Relaxed surfaces of LaO (Fm-3m)

Miller indices refer to the conventional cell with roughly a = 5.1 Å. A slab's termination, or an adsorbate's site, needn't be the most stable one. Unless it was free, the lattice is the bulk crystal's, which may come from another functional.

A (100) slab (6 La and 6 O atoms), relaxed in PBEsol:
12
Lattice="3.6022 0 0 0 3.6022 0 0 0 28.3756" pbc="T T F"
O 1.801 1.801 7.822
La 0 0 7.919
O 0 0 10.328
La 1.801 1.801 10.393
La 0 0 12.87
O 1.801 1.801 12.979
O 0 0 15.397
La 1.801 1.801 15.505
La 0 0 17.982
O 1.801 1.801 18.048
La 1.801 1.801 20.457
O 0 0 20.553

A (311) slab (20 La and 20 O atoms), relaxed in PBEsol:
40
Lattice="3.6022 0 0 0 11.947 0 0 0 30.9997" pbc="T T F"
O 0 1.442 8.249
La 1.801 2.785 8.532
La 0 8.752 8.732
O 0 4.244 9.44
O 1.801 10.302 9.365
La 0 11.923 10.072
La 1.801 5.914 10.172
O 1.801 1.679 10.724
O 0 7.581 10.835
La 0 3.261 11.724
La 1.801 9.199 11.669
O 0 10.867 12.396
O 1.801 4.901 12.459
La 1.801 0.548 13.179
La 0 6.521 13.165
O 0 2.168 14.002
O 1.801 8.124 14.017
La 1.801 3.805 14.745
La 0 9.799 14.692
O 0 5.445 15.496
O 1.801 11.389 15.503
La 0 1.082 16.254
La 1.801 7.036 16.308
O 1.801 2.72 16.998
O 0 8.71 16.982
La 0 4.339 17.821
La 1.801 10.314 17.834
O 0 11.934 18.54
O 1.801 5.967 18.603
La 1.801 1.627 19.276
La 0 7.635 19.33
O 1.801 9.253 20.164
O 0 3.209 20.276
La 0 10.92 20.827
La 1.801 4.912 20.928
O 1.801 0.643 21.559
O 0 6.533 21.635
La 1.801 8.082 22.268
La 0 2.102 22.468
O 1.801 3.445 22.751

A (211) slab (15 La and 15 O atoms), relaxed in PBEsol with the first 12 atoms held:
30
Lattice="3.6022 0 0 0 8.8235 0 0 0 31.2378" pbc="T T F"
La 1.801 0 13.019
O 1.801 4.412 13.019
O 0 1.471 14.059
La 0 5.882 14.059
La 1.801 2.941 15.099
O 1.801 7.353 15.099
La 0 0 16.139
O 0 4.412 16.139
O 1.801 1.471 17.179
La 1.801 5.882 17.179
La 0 2.941 18.219
O 0 7.353 18.219
O 0 1.832 8.231
La 1.801 3.063 8.837
O 1.801 7.468 9.305
La 0 8.805 9.668
O 0 4.344 9.964
O 1.801 1.547 10.756
La 1.801 5.868 10.957
O 0 7.4 11.882
La 0 2.935 12.041
O 1.801 4.389 19.232
La 1.801 0.006 19.321
O 0 1.474 20.339
La 0 5.888 20.275
La 1.801 2.985 21.304
O 1.801 7.331 21.341
O 0 4.404 22.363
La 0 8.724 22.379
La 1.801 5.791 23.251

A (111) slab (5 La and 5 O atoms), relaxed in PBEsol with the first 4 atoms held:
10
Lattice="3.6022 0 0 -1.8011 3.1196 0 0 0 28.8752" pbc="T T F"
La 0 2.08 12.232
O 0 0 13.702
La 1.801 1.04 15.173
O 0 2.08 16.643
O 0 2.08 8.247
La 0 0 9.084
O 1.801 1.04 10.727
La 0 0 18.135
O 1.801 1.04 19.559
La 0 2.08 20.991
